Relaxed structures from a DFT study of an O vacancy near the interface of amorphous HfO2 on amorphous In3GaZn2O8

They can include metastable forms and reference structures, such as a clean host or a free molecule. Learned potentials proposed many of the starting structures, and made any amorphous part.

A periodic cell (Ga20Hf80In60O319Zn40), relaxed in HSE06:
519
Lattice="11 11 0 -11 11 0 0 0 26.6804" pbc="T T T"
O 4.069 5.839 0.206
In 1.716 9.336 0.28
O 4.343 16.719 0.285
In 1.745 20.216 0.262
O -5.938 11.007 0.523
O 5.045 11.066 0.581
Ga 0.874 4.089 0.728
O -7.487 8.264 0.69
O 3.483 8.359 0.742
Ga 0.775 15.117 0.764
O -0.615 16.355 0.797
In -1.337 1.852 0.934
O -0.453 5.403 0.923
In -1.376 12.838 1.001
O 0.461 7.796 1.108
Zn -5.937 12.858 1.114
O 0.46 18.7 1.063
Zn 5.057 12.941 1.164
O -3.968 5.312 1.418
Zn -4.077 7.402 1.42
Zn 6.922 7.5 1.428
O 7.379 9.662 1.446
O -4.01 16.389 1.412
O -2.113 7.348 1.534
O -3.56 9.642 1.47
O -2.119 18.4 1.559
O 0.613 2.578 1.846
In -1.375 9.392 1.804
In -1.362 20.416 1.799
O 0.703 10.226 1.926
O 0.555 13.634 1.916
O 0.72 21.166 1.873
O 1.942 5.039 2.001
In -6.153 9.508 1.975
In 4.813 9.579 2.044
In -9.116 11.921 1.951
O 1.908 16.09 1.962
In 3.659 6.508 2.112
In 1.843 11.989 2.096
In 3.688 17.507 2.067
In -2.092 5.273 2.33
Zn -3.773 11.383 2.332
Zn 7.226 11.407 2.322
In -2.126 16.296 2.328
Ga 0.74 6.456 2.401
O -7.448 13.141 2.413
Zn -5.053 15.11 2.366
O -1.763 11.4 2.494
O 9.242 11.408 2.455
O 3.549 13.185 2.471
O -4.565 13.261 2.515
O 6.465 13.303 2.516
Zn 6.003 15.163 2.54
Ga 0.779 17.509 2.45
O -1.806 3.211 2.736
O -5.606 7.616 2.737
O 5.361 7.648 2.715
O -1.867 14.23 2.762
O -7.881 10.403 2.935
O 3.098 10.443 3.001
Zn 3.044 3.797 3.295
O 2.127 7.353 3.265
Zn 3.016 14.854 3.296
O 2.182 18.384 3.268
O 4.625 5.03 3.396
O 4.599 16.054 3.448
O -5.224 10.683 3.555
O 5.776 10.743 3.579
O -0.5 16.96 3.622
O -0.501 5.962 3.655
In 1.524 9.233 3.731
Zn -6.759 11.86 3.821
In 1.573 20.257 3.776
O -0.746 9.09 3.888
Zn 4.235 11.901 3.884
O -0.698 20.09 3.89
In 0.009 3.381 3.978
Zn -3.253 13.447 3.978
Zn 7.817 13.426 3.962
In -0.027 14.404 4.004
O -3.12 5.611 4.206
O -3.093 16.638 4.235
O 0.677 1.294 4.261
O 0.677 12.301 4.27
In -1.054 11.123 4.53
In 9.967 11.115 4.519
In 5.768 6.576 4.638
In -5.25 6.589 4.672
In -1.77 7.38 4.678
In -1.77 18.397 4.668
O 1.865 3.935 4.792
O 7.264 8.109 4.806
O 1.832 14.998 4.773
O -3.732 8.083 4.89
O -2.995 11.684 4.947
O 8.032 11.664 4.928
In -4.363 9.931 5.342
In 6.634 9.931 5.344
O -7.517 12.328 5.474
O 3.474 12.354 5.536
O -1.209 3.667 5.623
O 3.835 6.896 5.665
O -3.941 14.107 5.688
O 7.062 14.071 5.657
O -1.208 14.689 5.655
Ga -2.922 4.642 5.825
O -9.124 9.163 5.836
O 1.851 9.261 5.771
O 3.857 17.875 5.756
Ga -2.916 15.668 5.858
In 2.596 5.263 6.218
In -9.467 12.244 6.224
In 2.604 16.235 6.244
O -4.689 5.466 6.326
O 4.737 9.703 6.338
In 1.526 12.17 6.252
O -4.682 16.529 6.345
O -6.255 9.698 6.366
Ga 3.361 8.447 6.535
O -0.327 11.043 6.523
O 10.708 11.037 6.524
O -1.1 7.932 6.55
Ga -7.598 8.421 6.623
O -1.134 18.931 6.559
Zn 5.494 14.558 6.845
Ga -6.746 11.414 6.879
Ga 4.243 11.395 6.923
In 7.63 12.415 6.926
Zn -5.499 14.603 6.863
Zn 0.319 9.171 6.98
In -3.38 12.437 6.953
Zn 0.298 20.161 6.973
O 7.474 10.35 7.207
O -3.551 10.37 7.217
O -2.202 5.317 7.426
O 5.575 12.543 7.407
O -5.441 12.576 7.398
O 3.823 4.246 7.492
O 1.005 5.517 7.469
O 3.818 15.187 7.498
O -2.199 16.308 7.467
O 1.006 16.515 7.482
In -0.447 3.98 7.647
In -0.441 14.966 7.678
O 0.842 2.285 7.92
Ga -1.846 7.046 7.93
O -8.276 11.346 7.874
O 2.722 11.29 7.924
O 0.847 13.258 7.933
Ga -1.875 18.045 7.945
O -1.926 2.285 8.067
Zn -4.561 5.997 8.136
O -1.926 13.307 8.084
Zn -4.634 17.06 8.165
O 2.847 8.089 8.278
O -8.021 8.072 8.438
In -0.695 11.575 8.563
In 10.312 11.554 8.552
O -3.457 7.541 8.73
O 7.523 7.56 8.756
O 6.344 15.027 8.79
O -4.663 15.09 8.804
O 0.473 9.754 8.873
O 0.521 20.721 8.883
Zn 1.469 6.714 8.962
Zn 1.401 17.654 9.003
In -3.966 9.635 9.077
In 7.047 9.677 9.097
O -0.589 7.01 9.286
O -0.616 18.012 9.296
Zn -5.587 12.324 9.397
Zn 5.427 12.291 9.41
Zn 2.131 12.919 9.372
Zn -8.877 13.003 9.361
In 4.317 4.464 9.526
In 2.618 9.786 9.524
In -8.369 9.909 9.457
In 4.328 15.408 9.529
O -6.027 10.384 9.56
O 5.007 10.359 9.586
In -2.984 3.301 9.73
O -5.694 6.361 9.745
O -1.972 10.035 9.736
O 9.074 10.009 9.734
O 7.294 12.171 9.737
O -3.727 12.263 9.735
O -0.994 4.226 9.773
O 5.269 6.418 9.831
In -2.983 14.361 9.757
O -0.962 15.23 9.806
O 3.998 13.414 9.917
O -7.011 13.461 9.903
O 2.662 5.638 10.232
Ga -0.511 8.787 10.249
O 2.68 16.597 10.222
Ga -0.484 19.767 10.27
O -0.566 1.176 10.501
O -0.573 12.19 10.519
In -7.269 7.332 10.661
O 1.338 8.018 10.713
O -8.681 11.478 10.741
O 1.324 18.888 10.75
Ga -1.237 5.892 10.754
O 2.31 11.427 10.762
Ga -1.204 16.887 10.797
In -4.042 7.018 10.999
In 6.997 7.056 10.985
In 3.754 7.194 11.08
O -4.416 9.033 11.125
O 1.63 2.958 11.166
O -3.023 5.244 11.156
O 6.678 9.085 11.184
In -2.478 11.583 11.232
O 1.648 13.945 11.197
O -2.999 16.265 11.171
O -1.875 7.642 11.302
In 8.545 11.538 11.255
O -1.839 18.641 11.348
In -0.404 3.017 11.544
Ga -5.873 10.116 11.501
Ga 5.168 10.107 11.538
O -7.463 9.132 11.578
O 3.576 9.138 11.57
In -0.381 14.013 11.599
O -2.492 2.673 11.747
Zn -10.248 11.344 11.823
Zn 0.734 11.35 11.833
O -2.474 13.698 11.779
In -7.438 12.909 11.935
In 3.557 12.889 11.946
O 4.02 4.037 12.131
In 2.02 4.772 12.072
O -0.149 5.226 12.136
O -0.23 9.658 12.07
O 4.018 15.021 12.138
In 2.042 15.781 12.091
O -0.169 20.639 12.074
O -5.59 11.839 12.204
O -0.121 16.217 12.182
O 5.428 11.843 12.26
O -5.759 6.763 12.461
O 5.368 6.756 12.544
In 1.298 8.31 12.777
In 1.311 19.245 12.8
Zn -2.977 4.182 12.868
Zn -2.879 15.233 12.909
O -2.983 10.669 12.977
O -0.224 1.471 13.121
In -1.921 8.769 13.055
O 8.123 10.705 13.071
In -1.884 19.767 13.098
Ga 4.973 5.09 13.244
O 2.527 6.543 13.188
O -0.179 12.462 13.173
Ga 4.951 16.114 13.228
O 2.248 17.427 13.459
O -8.417 11.97 13.556
O 2.64 11.984 13.599
O 5.217 9.817 13.722
O -5.801 9.855 13.743
O -4.568 15.121 13.742
O 6.372 15.112 13.767
O 1.172 3.872 13.881
O -0.337 7.476 13.852
Zn -5.215 8 13.911
O -0.346 18.504 13.933
O -3.342 7.686 14.015
Zn 5.844 7.998 14.031
O 1.225 14.865 13.964
O 7.711 7.754 14.146
Hf -4.625 11.393 14.168
Hf 6.353 11.375 14.226
Hf -0.051 5.549 14.308
Zn -7.673 10.299 14.269
Zn 3.378 10.335 14.339
O -1.822 4.567 14.385
O -1.721 15.585 14.423
Hf 0.077 16.59 14.389
Hf 1.11 2.002 14.62
O 2.246 8.753 14.606
Zn 9.724 11.68 14.639
Zn -1.199 11.672 14.718
Hf 1.192 12.993 14.682
O 2.197 19.725 14.698
O -5.82 12.934 14.923
O 4.35 5.274 14.998
O 4.331 16.3 14.997
O 5.216 12.904 15.098
Hf 3.083 6.945 15.297
O -10.574 10.916 15.373
O 0.499 10.896 15.411
O -2.92 11.318 15.371
O 8.053 11.407 15.428
Hf 3.091 17.925 15.388
Zn -2.741 6.725 15.514
O -6.149 7.974 15.648
Zn -2.646 17.741 15.585
O -0.599 2.42 15.659
O 4.844 7.931 15.733
O -0.555 13.379 15.7
Hf -5.096 14.896 15.688
Hf 5.818 14.879 15.732
O 1.471 5.767 15.763
O 1.511 16.801 15.982
O -1.012 5.956 16.202
O -7.944 10.699 16.237
O 5.847 10.751 16.233
O -8.582 13.384 16.16
O 3.139 10.679 16.33
O -5.158 10.916 16.301
O 2.458 13.349 16.252
O -3.473 13.75 16.304
O -0.969 16.942 16.281
Hf -1.784 3.869 16.4
O -4.011 5.406 16.352
O 7.479 13.782 16.387
Hf -1.71 14.848 16.422
O -4 16.437 16.357
Hf -9.696 9.701 16.633
Hf -6.789 12.262 16.595
Hf 1.39 9.707 16.701
Hf 4.324 12.223 16.844
O -3.379 7.926 17.02
O 2.299 7.75 17.097
O 7.611 7.914 17.116
Hf -5.221 8.935 17.155
Hf 5.772 8.918 17.233
O -6.252 14.235 17.202
Hf -3.171 11.886 17.298
Hf 7.776 11.897 17.333
O 4.692 14.398 17.33
O 2.477 18.815 17.327
O -0.251 8.274 17.375
O -0.245 19.276 17.419
Hf 0.612 6.42 17.529
O 0.099 4.114 17.589
O -1.532 10.669 17.689
O 9.468 10.668 17.696
O 0.081 15.085 17.653
Hf 0.589 17.392 17.718
Hf 1.93 3.308 17.854
Hf 1.957 14.309 17.914
O -2.366 4.656 18.205
O -2.396 15.62 18.22
O -1.766 2.055 18.296
Hf -3.929 6.02 18.309
Hf -1.975 8.783 18.335
O 5.922 12.272 18.34
O -1.743 13.062 18.254
Hf -3.929 16.979 18.332
O -5.704 7.39 18.382
O -9.707 10.645 18.449
Hf -2 19.807 18.392
O 5.326 7.381 18.531
O -6.522 9.865 18.528
O -3.798 9.957 18.489
O 7.213 10.03 18.549
O 1.288 10.664 18.512
O 4.518 9.869 18.618
O -7.602 12.878 18.582
O 2.256 5.105 18.711
O -4.648 12.386 18.698
O 3.354 12.924 18.688
O 2.125 16.14 18.78
O 0.922 2.102 19.082
O -5.079 15.65 19.103
Hf -0.506 0.558 19.243
Hf -0.514 11.551 19.245
O 0.887 13.14 19.174
Hf -7.449 8.099 19.314
Hf -5.807 13.851 19.269
O 5.983 15.832 19.334
Hf -0.97 3.672 19.427
Hf 5.226 14.024 19.429
O -0.254 5.96 19.464
O -2.673 7.174 19.468
Hf -1.037 14.644 19.48
O -2.683 18.154 19.544
O -0.402 16.825 19.557
Hf 3.823 8.184 19.68
O 1.421 18.672 19.747
O 1.713 7.777 19.833
O -0.961 9.45 19.997
Hf -5.076 10.546 20.026
Hf 5.916 10.8 20.048
Hf -8.447 11.607 19.997
O -1.006 20.538 20.044
Hf 2.483 11.744 20.123
O 6.817 13.438 20.489
Hf 1.578 5.801 20.566
O -6.449 11.932 20.626
O 3.583 17.569 20.628
O -1.083 1.946 20.738
O -2.263 4.519 20.724
O -8.261 9.65 20.687
O -1.216 12.896 20.712
Hf 1.464 16.759 20.68
O 4.497 12.087 20.755
O -2.516 15.403 20.756
O 0.524 4.011 20.937
O 3.763 6.533 20.882
O -5.887 8.954 20.946
O 2.763 9.83 20.862
O 5.111 9.111 21.05
O -10.246 11.206 20.988
O 0.624 11.203 21.028
Hf -1.677 6.375 21.107
O 4.301 14.726 21.136
O 0.341 15.007 21.112
Hf 0.756 9.112 21.192
O -5.453 14.169 21.244
Hf -1.771 17.279 21.18
Hf 0.714 20.068 21.188
O -3.657 10.718 21.383
O 7.369 10.715 21.354
O -8.508 13.055 21.561
O 2.259 12.991 21.742
O 0.132 7.032 21.852
O 0.042 17.965 21.898
Hf 0.49 2.198 22.009
Hf 7.458 14.517 21.974
O -2.924 7.65 22.054
Hf 0.256 13.142 22.12
O -2.873 18.666 22.143
Hf 4.403 16.541 22.191
Hf -3.736 14.791 22.254
O -4.567 5.258 22.368
O -4.759 16.51 22.429
O 2.129 5.557 22.478
O 2.248 16.652 22.536
Hf -7.087 9.114 22.588
Hf -2.744 9.555 22.64
Hf 8.323 9.618 22.609
Hf -6.671 13.058 22.614
Hf 4.233 5.879 22.747
Hf 3.895 9.336 22.732
Hf 4.126 13.245 22.671
O 2.014 8.569 22.84
O -0.73 9.399 22.794
O 1.972 19.544 22.788
O -0.677 20.467 22.783
O -2.065 5.433 23.041
O -6.741 11.032 23.095
O -2.367 16.324 23.122
O 4.186 11.194 23.208
O 6.17 13.407 23.246
O -2.175 2.712 23.283
O -6.232 7.361 23.268
O -2.123 13.694 23.288
O 5.003 7.703 23.459
O -4.759 13.403 23.483
O -6.931 15.005 23.469
O 4.048 15.129 23.613
Hf 1.258 6.877 23.724
O -10.258 11.701 23.696
O 0.618 11.689 23.749
O 0.426 3.246 23.753
Hf -3.667 6.606 23.793
O 0.425 14.257 23.839
Hf 1.34 17.884 23.837
Hf -3.814 17.805 23.864
O -3.66 8.657 24.231
O 7.429 8.817 24.234
O -2.324 10.923 24.221
O 8.708 11.027 24.188
Hf -1.286 4.239 24.551
O 3.042 6.371 24.57
O -7.648 12.876 24.591
O 3.222 12.977 24.632
Hf -1.272 15.189 24.563
Hf -0.457 10.232 24.702
Hf -3.368 12.684 24.735
Hf 7.536 12.753 24.668
Hf -0.423 21.315 24.681
O -7.214 9.198 24.813
O -0.156 16.956 24.828
O 0.026 5.886 24.948
O 3.67 9.357 24.943
O -4.81 11.179 24.948
O -5.166 5.843 24.99
O 5.644 5.781 24.956
O 6.155 11.229 24.956
O 2.79 17.311 25.05
Hf 1.227 1.947 25.236
O 0.626 8.486 25.235
O 0.612 19.533 25.219
Hf -6.83 11.107 25.278
Hf 1.159 12.9 25.318
O -2.488 6.23 25.433
Hf 4.146 11.264 25.368
O -2.948 3.532 25.524
Hf 3.946 4.278 25.523
O -2.939 14.526 25.541
O -2.685 17.375 25.51
Hf -6.488 7.366 25.569
Hf 3.8 15.285 25.586
Hf 4.436 7.511 25.689
Hf -3.678 9.868 26.083
Hf 7.353 9.955 26.064
O -0.1 0.639 26.158
O -0.367 3.161 26.159
O 2.188 3.606 26.193
O -1.676 9.14 26.2
O -0.139 11.523 26.215
O -0.433 14.067 26.188
O -1.648 20.223 26.224
Zn -4.295 4.663 26.32
O 5.252 14.134 26.344
O 2.093 14.569 26.289
Zn -4.157 15.812 26.269
Hf -0.918 7.115 26.373
O 6.136 8.258 26.397
Hf -0.988 18.14 26.355
O -4.924 8.285 26.515
O -8.589 11.288 26.476
O -5.703 14.277 26.514
O 2.381 11.407 26.564
O 7.999 11.975 26.601
O -3.015 11.937 26.654
